Relaxed structures: Cmcm Gd3NbO7(100) on F-43m YNiSb(110)

1 cell of Gd3NbO7(100) on 3 of YNiSb(110), with [001] along [1-1-2]; the film is strained by +3.7% and +2.9% in the plane and −1.7% along its normal. The learned potential PET-MAD placed the film on the substrate, for up to three pairs of terminations. DFT then relaxed up to 6 Å on each side of the interface, with the rest of the substrate held and the rest of the film rigid, and the same atoms of each slab alone.

The interface (30 Gd, 10 Nb, 30 Ni, 70 O, 30 Sb and 30 Y atoms), relaxed in r2SCAN+rVV10:
200
Lattice="4.4633 6.312 0 -8.9265 6.312 0 0 0 53.76" pbc="T T F"
Sb -6.695 6.377 6.701
Sb -2.231 6.377 6.701
Sb 2.232 6.377 6.701
Y -2.234 3.201 6.761
Y 2.229 3.201 6.761
Y -2.234 9.513 6.761
Ni -0.003 1.512 6.952
Ni -4.467 7.824 6.952
Ni -0.003 7.824 6.952
Sb -4.465 3.168 8.987
Sb -0.002 3.168 8.987
Ni -2.232 4.711 9.004
Ni 2.231 4.711 9.004
Y -4.463 6.306 9.01
Y 0.001 6.306 9.01
Sb -4.465 9.48 8.987
Ni -2.232 11.023 9.004
Y -4.463 12.618 9.01
Ni 0 1.578 11.236
Y -2.232 3.156 11.236
Y 2.232 3.156 11.236
Sb -6.695 6.312 11.236
Sb -2.232 6.312 11.236
Sb 2.232 6.312 11.236
Ni -4.463 7.89 11.236
Ni 0 7.89 11.236
Y -2.232 9.468 11.236
Y 0 0 13.468
Sb -4.463 3.156 13.468
Sb 0 3.156 13.468
Ni -6.695 4.734 13.468
Ni -2.232 4.734 13.468
Ni 2.232 4.734 13.468
Y -4.463 6.312 13.468
Y 0 6.312 13.468
Sb -4.463 9.468 13.468
Ni 0 1.578 15.7
Y -2.232 3.156 15.7
Y 2.232 3.156 15.7
Sb -6.695 6.312 15.7
Sb -2.232 6.312 15.7
Sb 2.232 6.312 15.7
Ni -4.463 7.89 15.7
Ni 0 7.89 15.7
Y -2.232 9.468 15.7
Y 0 0 17.931
Sb -4.463 3.156 17.931
Sb 0 3.156 17.931
Ni -6.695 4.734 17.931
Ni -2.232 4.734 17.931
Ni 2.232 4.734 17.931
Y -4.463 6.312 17.931
Y 0 6.312 17.931
Sb -4.463 9.468 17.931
Ni 0 1.578 20.163
Y -2.232 3.156 20.163
Y 2.232 3.156 20.163
Sb -6.695 6.312 20.163
Sb -2.232 6.312 20.163
Sb 2.232 6.312 20.163
Ni -4.463 7.89 20.163
Ni 0 7.89 20.163
Y -2.232 9.468 20.163
Sb -4.451 3.152 22.398
Sb -0.005 3.165 22.361
Ni -6.68 4.742 22.374
Ni -2.225 4.734 22.385
Ni 2.227 4.76 22.352
Y -8.912 6.314 22.393
Y -4.441 6.307 22.425
Y -0.022 6.323 22.393
Sb -4.463 9.463 22.37
Y 2.22 3.168 24.55
Ni 0.01 1.566 24.565
Y -2.192 3.175 24.626
Sb 2.185 6.324 24.564
Y -2.248 9.459 24.575
Sb -6.671 6.343 24.681
Sb -2.157 6.334 24.749
Ni -4.451 7.823 24.655
Ni 0.024 7.855 24.662
Ni 2.238 4.747 26.633
Sb -4.492 3.251 26.738
Ni -2.26 10.961 26.668
Y -0.113 0.085 26.775
Ni -2.141 4.635 26.757
Sb -4.584 9.527 26.768
Sb 0.143 3.269 26.897
Y -4.387 6.296 26.976
Y 0.257 6.479 27.264
O 2.434 6.587 27.872
Gd -2.062 2.272 28.79
O -2.954 6.411 28.85
Gd -2.714 8.82 28.998
O 0.285 7.72 29.419
O -1.235 10.193 29.96
O -0.757 1.696 30.415
O -4.284 9.33 30.424
O -2.952 3.768 30.522
Nb -2.494 5.789 30.639
Nb -0.162 8.928 30.827
O 2.347 4.849 30.902
O -7.008 6.751 30.898
O -1.851 7.68 30.905
Gd -6.514 8.946 30.87
Gd -4.631 12.226 30.907
O -0.988 5.127 31.608
O -3.773 6.233 31.873
Gd -1.378 2.761 32.251
O 0.931 8.035 32.268
Gd -3.322 8.753 32.397
Gd -5.947 5.638 32.471
Gd 1.095 5.7 32.453
O -1.153 9.673 32.474
O 0.865 3.09 32.787
O -3.721 11.026 32.845
O 3.451 6.805 32.912
O -5.546 8.434 32.89
O -2.345 3.392 34.276
O 2.591 4.591 34.278
O -4.675 5.143 34.281
O -0.093 6.385 34.258
O -7.386 6.869 34.274
O -2.422 8.011 34.344
Nb -6.917 8.766 34.297
Gd -0.116 8.807 34.271
Nb -4.714 11.963 34.298
Gd -2.436 5.72 34.561
O 0.826 3.177 35.692
O -5.613 8.283 35.697
O 3.345 6.712 35.755
O -3.684 11.079 35.765
Gd 1.071 5.604 35.989
Gd -5.871 5.817 35.996
Gd -1.422 2.636 36.221
Gd -3.385 8.8 36.221
O -1.179 5.11 36.483
O -3.611 6.345 36.49
O -1.113 9.91 36.547
O 0.809 7.842 36.571
Gd -4.64 12.132 37.792
O -0.279 1.907 37.935
O -2.928 3.713 37.936
O 2.086 4.954 37.932
Nb -2.474 5.578 37.94
O -6.867 6.51 37.936
O -1.863 7.735 37.935
Nb -0.264 8.765 37.902
O -4.521 9.508 37.94
Gd -6.785 8.899 37.989
O -3.637 6.333 39.345
O -1.15 5.127 39.35
O 0.78 7.923 39.418
O -1.118 9.867 39.408
Gd -1.408 2.661 39.649
Gd -3.392 8.759 39.642
Gd 1.078 5.644 39.874
Gd -5.886 5.793 39.873
O 0.853 3.189 40.142
O -5.642 8.266 40.136
O 3.35 6.754 40.2
O -3.655 10.998 40.223
Gd -0.177 8.976 41.445
O -2.404 3.354 41.589
O 2.6 4.579 41.588
O -4.742 5.063 41.587
Gd -2.322 5.743 41.642
O -0.058 6.352 41.593
O -7.391 6.869 41.589
O -2.377 8.11 41.585
Nb -6.937 8.734 41.593
Nb -4.727 11.921 41.555
O 0.772 3.086 43.024
O 3.404 6.761 43.021
O -5.577 8.411 43.011
O -3.781 10.996 43.026
Gd 1.046 5.48 43.312
Gd -5.697 5.924 43.426
Gd -1.413 2.657 43.506
O -3.481 6.446 43.512
Gd -3.349 8.801 43.528
O -1.172 5.082 43.736
O 0.78 7.76 43.825
O -1.189 9.938 43.959
O -7.15 6.727 44.794
Gd -4.641 12.075 44.829
O -2.99 3.707 44.952
O 2.236 4.848 44.99
Nb -0.205 8.721 45.053
Gd -6.753 8.922 45.128
Nb -2.445 5.719 45.156
O -1.841 7.666 45.285
O -4.321 9.489 45.401
O -0.765 1.899 45.548
O -4.088 6.141 46.027
O -1.524 5.084 46.678
Gd -2.007 3.005 46.78
O 0.385 8.626 46.826
Gd -4.227 8.081 46.953
O -6.164 8.395 47.142

The strained slab of Cmcm Gd3NbO7(100) alone (30 Gd, 10 Nb and 70 O atoms), relaxed in r2SCAN+rVV10:
110
Lattice="4.4633 6.312 0 -8.9265 6.312 0 0 0 32" pbc="T T F"
O 3.62 6.228 6.715
Gd -1.851 1.632 6.978
O -2.7 6.158 6.973
Gd -2.621 8.366 6.954
O -0.678 9.238 7.081
O -3.932 9.486 8.185
O 0.993 7.263 8.271
O -0.437 2.356 8.376
O -3.023 3.759 8.648
Gd -4.572 11.66 8.562
Nb -2.529 5.635 8.76
O -7.112 6.557 8.821
O -1.805 7.655 8.902
Nb -0.119 8.798 8.859
Gd 1.728 2.475 9.011
O 2.335 4.578 9.055
O -1.065 5.133 9.841
O -3.834 6.336 9.862
O -1.17 9.867 10.108
Gd 1.123 5.912 10.322
Gd -3.392 8.756 10.331
Gd -1.457 2.763 10.361
Gd -6.016 5.836 10.549
O 0.848 8.214 10.541
O -5.641 8.348 10.794
O 3.404 6.788 10.853
O -3.719 10.958 10.898
O 0.728 2.939 10.954
O -0.059 6.271 12.23
Nb -4.575 12.111 12.248
O -2.326 3.504 12.343
O 2.665 4.557 12.296
O -4.708 5.058 12.268
O -7.362 6.862 12.285
O -2.372 8.134 12.262
Nb -6.804 8.997 12.33
Gd -0.166 9.1 12.316
Gd -2.26 5.777 12.538
O 0.849 3.197 13.692
O -5.59 8.303 13.697
O 3.369 6.732 13.755
O -3.66 11.099 13.765
Gd 1.094 5.624 13.989
Gd -5.848 5.837 13.996
Gd -1.399 2.657 14.22
Gd -3.362 8.821 14.221
O -1.156 5.131 14.483
O -3.587 6.366 14.49
O -1.09 9.93 14.547
O 0.832 7.862 14.57
Gd -4.617 12.152 15.793
O -0.256 1.927 15.935
O -2.905 3.734 15.936
O 2.109 4.975 15.932
Nb -2.45 5.598 15.94
O -6.844 6.531 15.936
O -1.84 7.755 15.935
Nb -0.24 8.786 15.902
O -4.498 9.528 15.94
Gd -6.762 8.919 15.989
O -3.614 6.353 17.345
O -1.127 5.147 17.35
O 0.803 7.943 17.418
O -1.095 9.888 17.408
Gd -1.385 2.681 17.649
Gd -3.369 8.78 17.642
Gd 1.101 5.665 17.874
Gd -5.862 5.813 17.873
O 0.876 3.21 18.142
O -5.619 8.287 18.136
O 3.373 6.774 18.199
O -3.632 11.018 18.223
Gd -0.154 8.996 19.445
O -2.381 3.375 19.589
O 2.623 4.599 19.588
O -4.719 5.083 19.587
Gd -2.299 5.763 19.642
O -0.035 6.372 19.593
O -7.368 6.89 19.588
O -2.354 8.131 19.585
Nb -6.914 8.754 19.593
Nb -4.704 11.942 19.555
O 0.795 3.106 21.024
O 3.427 6.781 21.021
O -5.554 8.431 21.011
O -3.758 11.016 21.026
Gd 1.07 5.5 21.312
Gd -5.674 5.944 21.426
Gd -1.39 2.677 21.506
O -3.458 6.466 21.512
Gd -3.326 8.822 21.527
O -1.149 5.103 21.736
O 0.803 7.78 21.825
O -1.166 9.958 21.959
O -7.127 6.747 22.794
Gd -4.618 12.095 22.829
O -2.967 3.727 22.952
O 2.26 4.868 22.99
Nb -0.182 8.741 23.053
Gd -6.73 8.943 23.128
Nb -2.422 5.74 23.155
O -1.818 7.687 23.285
O -4.298 9.509 23.401
O -0.742 1.919 23.548
O -4.065 6.161 24.027
O -1.501 5.104 24.678
Gd -1.984 3.025 24.78
O 0.408 8.646 24.826
Gd -4.204 8.101 24.953
O -6.141 8.415 25.142

The interface (30 Gd, 10 Nb, 30 Ni, 70 O, 30 Sb and 30 Y atoms), relaxed in r2SCAN+rVV10:
200
Lattice="4.4633 6.312 0 -8.9265 6.312 0 0 0 53.76" pbc="T T F"
Sb -6.695 6.377 6.91
Sb -2.231 6.377 6.91
Sb 2.232 6.377 6.91
Y -2.234 3.201 6.97
Y 2.229 3.201 6.97
Y -2.234 9.513 6.97
Ni -0.003 1.512 7.161
Ni -4.467 7.824 7.161
Ni -0.003 7.824 7.161
Sb -4.465 3.168 9.196
Sb -0.002 3.168 9.196
Ni -2.232 4.711 9.213
Ni 2.231 4.711 9.213
Y -4.463 6.306 9.219
Y 0.001 6.306 9.219
Sb -4.465 9.48 9.196
Ni -2.232 11.023 9.213
Y -4.463 12.618 9.219
Ni 0 1.578 11.446
Y -2.232 3.156 11.446
Y 2.232 3.156 11.446
Sb -6.695 6.312 11.446
Sb -2.232 6.312 11.446
Sb 2.232 6.312 11.446
Ni -4.463 7.89 11.446
Ni 0 7.89 11.446
Y -2.232 9.468 11.446
Y 0 0 13.677
Sb -4.463 3.156 13.677
Sb 0 3.156 13.677
Ni -6.695 4.734 13.677
Ni -2.232 4.734 13.677
Ni 2.232 4.734 13.677
Y -4.463 6.312 13.677
Y 0 6.312 13.677
Sb -4.463 9.468 13.677
Ni 0 1.578 15.909
Y -2.232 3.156 15.909
Y 2.232 3.156 15.909
Sb -6.695 6.312 15.909
Sb -2.232 6.312 15.909
Sb 2.232 6.312 15.909
Ni -4.463 7.89 15.909
Ni 0 7.89 15.909
Y -2.232 9.468 15.909
Y 0 0 18.14
Sb -4.463 3.156 18.14
Sb 0 3.156 18.14
Ni -6.695 4.734 18.14
Ni -2.232 4.734 18.14
Ni 2.232 4.734 18.14
Y -4.463 6.312 18.14
Y 0 6.312 18.14
Sb -4.463 9.468 18.14
Ni 0 1.578 20.372
Y -2.232 3.156 20.372
Y 2.232 3.156 20.372
Sb -6.695 6.312 20.372
Sb -2.232 6.312 20.372
Sb 2.232 6.312 20.372
Ni -4.463 7.89 20.372
Ni 0 7.89 20.372
Y -2.232 9.468 20.372
Sb 0.004 3.152 22.565
Ni -6.687 4.742 22.591
Ni -2.239 4.76 22.562
Ni 2.242 4.751 22.572
Y -8.896 6.306 22.624
Y -4.473 6.317 22.633
Y -0.012 6.307 22.621
Sb -4.456 9.459 22.592
Sb -0.015 9.466 22.568
Y -2.233 3.174 24.716
Ni 0.001 1.525 24.833
Y 2.21 3.137 24.757
Sb 2.277 6.343 24.845
Ni 0.012 7.855 24.8
Y -2.221 9.506 24.818
Sb -2.309 6.388 24.931
Ni -4.467 7.856 24.871
Sb -6.645 6.333 24.963
Ni 2.199 4.665 26.826
Sb -4.323 3.214 26.922
Sb -0.129 3.285 26.894
Ni -2.232 4.81 26.912
Sb -4.513 9.562 26.921
Ni -6.619 4.767 27.001
Y 0.059 6.391 26.997
Y -8.871 6.342 27.291
Y -4.476 6.385 27.717
O -6.007 5.097 28.986
Gd -2.029 9.036 29.045
Gd 1.632 2.681 29.235
O -7.964 6.818 29.187
O -3.939 7.741 29.55
O -5.644 10.237 30.248
O -0.82 7.982 30.483
Nb -6.884 5.773 30.648
O 0.144 3.26 30.661
O -2.995 10.055 30.837
O -6.252 7.665 30.905
O -2.227 4.843 30.972
O 1.86 6.72 31.022
Nb -4.614 8.838 31.023
Gd -2.112 2.617 31.082
Gd -0.208 5.826 31.12
O -5.54 5.158 31.893
O -8.216 6.275 31.948
Gd 3.098 5.469 32.396
O -3.558 7.954 32.432
Gd -1.41 9.011 32.431
Gd 1.108 2.323 32.55
Gd -3.41 5.608 32.634
O -5.644 9.517 32.658
O -3.63 3.07 32.903
O -1.112 2.122 33.042
O 0.738 4.673 33.036
O -1.054 6.751 33.041
O -1.927 4.568 34.423
Nb -0.271 5.599 34.448
O -4.595 6.367 34.425
O -2.399 9.642 34.422
O -4.745 11.463 34.365
Nb -2.486 2.404 34.463
O 1.42 6.892 34.478
O -6.94 7.952 34.498
Gd -4.62 8.702 34.464
Gd -6.959 5.664 34.657
O -1.187 1.927 35.841
O -3.674 3.133 35.836
O 0.743 4.723 35.909
O -1.154 6.668 35.899
Gd -3.429 5.56 36.133
Gd 3.019 5.773 36.14
Gd 1.042 2.445 36.365
Gd -1.459 8.905 36.364
O -5.678 5.066 36.627
O -8.11 6.302 36.633
O -3.691 7.798 36.714
O -5.613 9.866 36.69
Gd -0.213 5.776 37.936
Nb -4.763 8.722 38.046
Gd -2.358 2.543 38.133
O -0.094 3.152 38.083
O -2.413 4.91 38.076
Nb -6.973 5.534 38.084
O 2.023 6.467 38.08
O -6.363 7.691 38.078
O -0.315 8.175 38.078
O -2.964 9.982 38.079
O -5.65 5.083 39.494
O -8.137 6.289 39.488
O -3.72 7.879 39.562
O -5.617 9.824 39.551
Gd 1.034 2.404 39.786
Gd -1.445 8.929 39.793
Gd -3.421 5.601 40.018
Gd 3.005 5.749 40.017
O -1.215 1.911 40.28
O -3.647 3.146 40.286
O -1.15 6.71 40.343
O 0.772 4.642 40.367
Gd -4.676 8.932 41.589
Nb -2.51 2.378 41.737
O -1.9 4.535 41.731
Nb -0.3 5.566 41.699
O -4.557 6.308 41.736
O 1.499 6.826 41.732
O -6.877 8.066 41.729
O -2.44 9.623 41.733
O -4.779 11.331 41.731
Gd -6.821 5.699 41.786
O -1.081 2.138 43.08
O -1.05 6.796 43.122
O -3.664 2.991 43.211
O 0.683 4.699 43.235
Gd 1.156 2.424 43.623
Gd -3.517 5.648 43.55
Gd 3.121 5.667 43.558
Gd -1.531 8.969 43.636
O -5.687 5.015 43.829
O -5.661 9.76 43.813
O -8.097 6.307 43.867
O -3.659 7.861 43.923
Gd -2.15 2.608 44.962
Gd -0.199 5.954 44.957
O -2.126 4.823 45.08
O 1.888 6.746 45.066
O -6.257 7.565 45.267
O -3.082 10.055 45.266
Nb -6.883 5.645 45.406
Nb -4.689 8.828 45.398
O 0.039 2.872 45.639
O -0.688 8.124 45.658
O -5.847 9.735 46.614
O -5.668 4.882 46.65
O -8.002 6.323 46.767
O -3.703 8.047 46.813
Gd 1.433 2.086 46.924
Gd -1.894 9.178 46.938

The strained slab of Cmcm Gd3NbO7(100) alone (30 Gd, 10 Nb and 70 O atoms), relaxed in r2SCAN+rVV10:
110
Lattice="4.4633 6.312 0 -8.9265 6.312 0 0 0 30.72" pbc="T T F"
Gd 1.438 2.129 6.43
Gd -1.838 9.203 6.439
O -7.949 6.324 6.598
O -3.671 8.039 6.603
O -5.589 4.917 6.808
O -5.795 9.781 6.761
O 0.035 2.937 7.736
O -0.625 8.131 7.746
Nb -6.853 5.686 8.002
Nb -4.663 8.872 7.974
O -6.245 7.609 8.116
O -3.055 10.083 8.117
O -2.151 4.845 8.305
O 1.897 6.7 8.298
Gd -2.212 2.602 8.443
Gd -0.195 5.916 8.446
O -8.095 6.329 9.502
O -3.657 7.925 9.517
O -5.692 5.061 9.609
O -5.646 9.769 9.582
Gd 1.141 2.394 9.768
Gd -1.482 9.026 9.776
Gd -3.522 5.657 9.876
Gd 3.135 5.714 9.88
O -3.645 3.024 10.222
O -1.095 2.104 10.309
O 0.673 4.682 10.25
O -1.016 6.807 10.339
Gd -4.64 8.848 11.59
O -1.898 4.555 11.691
Nb -0.273 5.594 11.732
Gd -6.873 5.696 11.739
O -4.521 6.451 11.707
O 1.543 6.833 11.691
O -6.88 8.069 11.69
O -2.419 9.613 11.697
O -4.723 11.3 11.701
Nb -2.475 2.409 11.752
O -1.163 1.94 13.105
O -3.65 3.146 13.1
O 0.767 4.736 13.173
O -1.13 6.681 13.163
Gd -3.405 5.573 13.398
Gd 3.043 5.786 13.404
Gd 1.066 2.458 13.629
Gd -1.435 8.918 13.629
O -5.654 5.08 13.891
O -8.086 6.315 13.898
O -3.667 7.811 13.979
O -5.589 9.879 13.955
Gd -0.189 5.789 15.201
O -0.07 3.165 15.348
O -2.389 4.924 15.34
Nb -6.949 5.547 15.348
O 2.047 6.48 15.344
O -6.339 7.704 15.343
O -0.291 8.188 15.343
Nb -4.739 8.735 15.31
O -2.94 9.995 15.344
Gd -2.334 2.556 15.397
O -5.626 5.096 16.758
O -8.113 6.302 16.753
O -3.696 7.892 16.826
O -5.593 9.837 16.816
Gd 1.058 2.417 17.05
Gd -1.421 8.942 17.057
Gd -3.397 5.614 17.282
Gd 3.029 5.762 17.281
O -1.191 1.924 17.544
O -3.623 3.159 17.55
O 0.796 4.655 17.631
O -1.126 6.723 17.608
Gd -4.652 8.945 18.853
Nb -2.486 2.391 19.001
O -1.876 4.548 18.996
Nb -0.276 5.579 18.963
Gd -6.797 5.712 19.05
O -4.534 6.321 19.001
O 1.523 6.839 18.997
O -6.853 8.08 18.993
O -2.417 9.636 18.997
O -4.755 11.345 18.995
O -1.057 2.151 20.344
O -1.026 6.809 20.387
O -3.64 3.004 20.476
O 0.707 4.712 20.499
Gd -3.493 5.662 20.815
Gd 3.145 5.68 20.822
Gd 1.18 2.437 20.887
Gd -1.507 8.982 20.9
O -5.663 5.028 21.093
O -8.073 6.32 21.132
O -5.637 9.773 21.078
O -3.635 7.874 21.187
Gd -2.126 2.622 22.226
Gd -0.175 5.968 22.221
O -2.102 4.836 22.345
O 1.913 6.759 22.331
O -6.233 7.578 22.531
O -3.058 10.068 22.53
Nb -6.859 5.659 22.67
Nb -4.665 8.841 22.663
O 0.063 2.885 22.904
O -0.664 8.138 22.923
O -5.644 4.896 23.915
O -5.823 9.748 23.878
O -7.978 6.336 24.031
O -3.679 8.06 24.078
Gd 1.457 2.099 24.188
Gd -1.87 9.191 24.202

The interface (30 Gd, 10 Nb, 30 Ni, 70 O, 30 Sb and 30 Y atoms), relaxed in r2SCAN+rVV10:
200
Lattice="4.4633 6.312 0 -8.9265 6.312 0 0 0 53.76" pbc="T T F"
Sb -6.695 6.377 6.996
Sb -2.231 6.377 6.996
Sb 2.232 6.377 6.996
Y -2.234 3.201 7.057
Y 2.229 3.201 7.057
Y -2.234 9.513 7.057
Ni -0.003 1.512 7.247
Ni -4.467 7.824 7.247
Ni -0.003 7.824 7.247
Sb -4.465 3.168 9.282
Sb -0.002 3.168 9.282
Ni -2.232 4.711 9.299
Ni 2.231 4.711 9.299
Y -4.463 6.306 9.305
Y 0.001 6.306 9.305
Sb -4.465 9.48 9.282
Ni -2.232 11.023 9.299
Y -4.463 12.618 9.305
Ni 0 1.578 11.532
Y -2.232 3.156 11.532
Y 2.232 3.156 11.532
Sb -6.695 6.312 11.532
Sb -2.232 6.312 11.532
Sb 2.232 6.312 11.532
Ni -4.463 7.89 11.532
Ni 0 7.89 11.532
Y -2.232 9.468 11.532
Y 0 0 13.763
Sb -4.463 3.156 13.763
Sb 0 3.156 13.763
Ni -6.695 4.734 13.763
Ni -2.232 4.734 13.763
Ni 2.232 4.734 13.763
Y -4.463 6.312 13.763
Y 0 6.312 13.763
Sb -4.463 9.468 13.763
Ni 0 1.578 15.995
Y -2.232 3.156 15.995
Y 2.232 3.156 15.995
Sb -6.695 6.312 15.995
Sb -2.232 6.312 15.995
Sb 2.232 6.312 15.995
Ni -4.463 7.89 15.995
Ni 0 7.89 15.995
Y -2.232 9.468 15.995
Y 0 0 18.227
Sb -4.463 3.156 18.227
Sb 0 3.156 18.227
Ni -6.695 4.734 18.227
Ni -2.232 4.734 18.227
Ni 2.232 4.734 18.227
Y -4.463 6.312 18.227
Y 0 6.312 18.227
Sb -4.463 9.468 18.227
Ni 0 1.578 20.458
Y -2.232 3.156 20.458
Y 2.232 3.156 20.458
Sb -6.695 6.312 20.458
Sb -2.232 6.312 20.458
Sb 2.232 6.312 20.458
Ni -4.463 7.89 20.458
Ni 0 7.89 20.458
Y -2.232 9.468 20.458
Ni -6.683 4.747 22.647
Sb 0.008 3.15 22.661
Ni -2.229 4.735 22.673
Ni 2.232 4.741 22.671
Y -4.433 6.316 22.719
Y -0.015 6.298 22.707
Y 4.457 6.31 22.706
Sb -4.478 9.469 22.669
Sb 0.01 9.45 22.665
Y -2.259 9.37 24.803
Ni 0.009 1.558 24.911
Y -2.181 3.143 24.862
Y 2.223 3.174 24.891
Sb -6.637 6.407 24.899
Ni -0.001 7.817 24.916
Sb 2.174 6.352 24.99
Ni -4.449 7.823 25.014
Sb -2.231 6.274 25.059
Ni -2.268 11.024 26.675
Sb -4.444 3.283 26.862
Ni 2.247 4.774 27.015
Ni -2.145 4.666 27.105
Y -8.881 6.355 27.087
Sb -4.531 9.593 27.098
Sb 0.081 3.16 27.17
Y -0.038 6.42 27.48
Y -3.843 6.62 27.979
O -2.644 4.722 28.986
Gd -2.127 10.247 29.081
Gd -2.277 2.328 29.208
O -2.344 7.835 29.239
O 0.367 7.244 29.547
O -4.977 5.715 29.63
O -3.416 11.379 30.4
O -1.118 0.843 30.491
O 0.98 3.92 30.561
Nb -3.559 4.817 30.682
O -0.614 9.65 30.698
Gd 3.218 4.6 30.79
Nb -1.131 7.674 30.765
O -5.681 8.717 30.833
Gd 1.105 1.735 30.86
O -1.984 5.942 31.2
O -2.45 3.273 31.274
Gd -0.228 4.751 32.189
O -2.385 8.5 32.151
O -4.412 5.498 32.328
O 0.033 7.136 32.273
Gd -2.166 10.89 32.322
Gd 2.296 7.643 32.524
Gd -4.598 7.841 32.49
O 0.045 2.497 32.813
O 2.054 5.245 32.792
O -6.996 6.863 32.789
O -4.399 10.482 32.897
O -3.179 2.39 34.175
O -1.23 5.385 34.237
Gd -1.273 7.812 34.182
Nb 0.945 1.471 34.298
Nb 3.229 4.587 34.267
O 3.793 6.654 34.283
O -3.489 7.157 34.314
O -6.221 9.012 34.258
O -1.261 10.167 34.295
Gd -3.474 4.718 34.473
O 0.029 2.517 35.668
O 2 5.275 35.731
O -6.931 6.886 35.673
O -4.461 10.447 35.741
Gd 2.286 7.789 35.965
Gd -4.693 7.951 35.972
Gd -0.211 4.817 36.196
Gd -2.213 10.925 36.197
O -2.462 3.762 36.459
O -4.437 5.644 36.465
O 0.089 7.29 36.546
O -2.502 8.413 36.522
Gd 3.154 4.686 37.768
O 0.858 3.982 37.91
Nb -3.335 4.827 37.916
O -1.728 5.877 37.912
O 3.237 7.048 37.908
Nb -1.14 7.993 37.878
O -5.678 8.659 37.912
O -0.701 9.845 37.911
O -3.259 11.76 37.916
Gd 1.024 1.473 37.965
O -2.468 3.73 39.326
O -4.434 5.673 39.32
O 0.002 7.291 39.394
O -2.464 8.431 39.384
Gd -0.229 4.795 39.625
Gd -2.177 10.945 39.618
Gd -4.674 7.973 39.849
Gd 2.25 7.769 39.85
O 0.026 2.487 40.118
O -6.925 6.918 40.112
O 1.961 5.257 40.175
O -4.375 10.447 40.199
Gd -1.309 7.841 41.421
Nb 3.323 4.837 41.531
Nb 1.129 1.672 41.569
Gd -3.44 4.629 41.618
O -1.215 5.503 41.565
O 3.762 6.689 41.563
O -3.606 7.138 41.563
O 1.204 8.604 41.568
O -6.191 9.033 41.564
O -1.227 10.204 41.561
O -7.028 6.77 42.936
O 0.154 2.54 43.045
O 1.994 5.19 43
O -4.48 10.392 43.037
Gd 2.184 7.838 43.336
Gd -4.514 7.894 43.297
Gd -0.239 4.849 43.475
O -2.349 8.467 43.549
Gd -2.114 10.799 43.635
O -2.417 3.774 43.668
O -4.434 5.627 43.713
O 0.063 7.193 43.743
Gd 3.252 4.774 44.826
Gd -7.969 7.484 44.811
O -1.731 5.861 45.038
O 3.322 6.946 44.967
O -0.462 9.686 45.081
Nb -3.408 4.599 45.226
Nb -1.135 7.862 45.165
O -3.419 11.687 45.235
O -5.808 8.524 45.28
O 0.894 4.34 45.508
O -2.778 8.317 46.147
O -2.317 3.826 46.547
O -4.28 5.795 46.483
Gd -0.575 5.108 46.729
O -0.245 7.232 46.693
Gd -4.572 7.763 46.809

The strained slab of Cmcm Gd3NbO7(100) alone (30 Gd, 10 Nb and 70 O atoms), relaxed in r2SCAN+rVV10:
110
Lattice="4.4633 6.312 0 -8.9265 6.312 0 0 0 30.72" pbc="T T F"
O -3.414 4.15 6.413
Gd -5.903 4.376 6.495
O -1.766 8.522 6.484
Gd -1.79 2.626 6.967
O -4.822 6.212 7.502
O 0.153 3.439 7.561
O 0.824 7.73 7.62
O -3.108 11.423 7.706
O -0.954 0.782 8.047
O -1.786 6.058 8.036
Nb -3.438 5.079 8.106
Nb -0.999 7.928 8.086
O -5.069 3.627 8.344
O -5.769 9.002 8.308
Gd -7.73 7.957 8.371
Gd -5.244 11.099 8.386
O -2.28 3.537 8.927
Gd -0.301 4.721 9.538
O -2.372 8.485 9.48
O -0.148 7.039 9.843
Gd 1.987 7.598 9.83
Gd -4.554 7.781 9.772
Gd -2.024 10.895 9.82
O -4.178 5.475 9.883
O 2.079 5.183 10.103
O -6.881 6.839 10.23
O 0.325 2.606 10.251
O -4.282 10.614 10.338
O -3.185 2.356 11.594
O -1.243 5.29 11.62
O 3.771 6.694 11.641
Gd -1.321 7.785 11.615
Nb 0.924 1.466 11.709
Nb 3.219 4.575 11.688
O -3.518 7.256 11.673
O -6.178 9.046 11.682
O -1.224 10.119 11.74
Gd -3.433 4.638 11.893
O 0.045 2.519 13.071
O 2.016 5.278 13.134
O -6.915 6.889 13.076
O -4.445 10.449 13.144
Gd 2.302 7.792 13.368
Gd -4.676 7.954 13.375
Gd -0.195 4.819 13.599
Gd -2.197 10.927 13.6
O -2.446 3.765 13.862
O -4.421 5.646 13.868
O 0.105 7.293 13.949
O -2.486 8.415 13.925
Gd 3.17 4.688 15.171
O 0.874 3.984 15.314
Nb -3.318 4.83 15.319
O -7.706 5.45 15.319
O -1.712 5.88 15.315
O 3.253 7.051 15.311
Nb -1.124 7.996 15.281
O -5.662 8.662 15.315
O -0.685 9.848 15.314
Gd 1.04 1.476 15.368
O -2.452 3.733 16.729
O -4.418 5.675 16.723
O 0.018 7.293 16.797
O -2.447 8.434 16.787
Gd -0.213 4.798 17.028
Gd -2.161 10.948 17.021
Gd 2.266 7.771 17.253
Gd -4.658 7.975 17.252
O 0.042 2.49 17.521
O -6.909 6.921 17.515
O 1.977 5.26 17.578
O -4.359 10.449 17.602
Gd -1.293 7.844 18.824
Nb 3.339 4.84 18.934
Nb 1.145 1.674 18.972
O -3.243 2.294 18.971
Gd -3.424 4.632 19.021
O -1.199 5.505 18.968
O 3.778 6.692 18.966
O -3.589 7.14 18.966
O -6.175 9.036 18.967
O -1.211 10.207 18.964
O -7.012 6.772 20.339
O 0.17 2.543 20.448
O 2.01 5.193 20.403
O -4.463 10.394 20.44
Gd 2.201 7.841 20.739
Gd -4.498 7.896 20.701
Gd -0.223 4.852 20.878
O -2.333 8.469 20.952
Gd -2.098 10.802 21.038
O -2.401 3.776 21.071
O -4.417 5.63 21.116
O 0.079 7.195 21.146
Gd 3.268 4.776 22.229
Gd -7.953 7.487 22.214
O -1.715 5.863 22.441
O 3.338 6.948 22.37
O -0.446 9.689 22.484
Nb -3.392 4.601 22.629
Nb -1.119 7.865 22.568
O -3.403 11.689 22.638
O -5.792 8.526 22.683
O 0.91 4.342 22.911
O -2.762 8.319 23.55
O -4.264 5.798 23.886
O -2.301 3.829 23.95
Gd -0.559 5.11 24.132
O -0.229 7.234 24.096
Gd -4.556 7.765 24.212
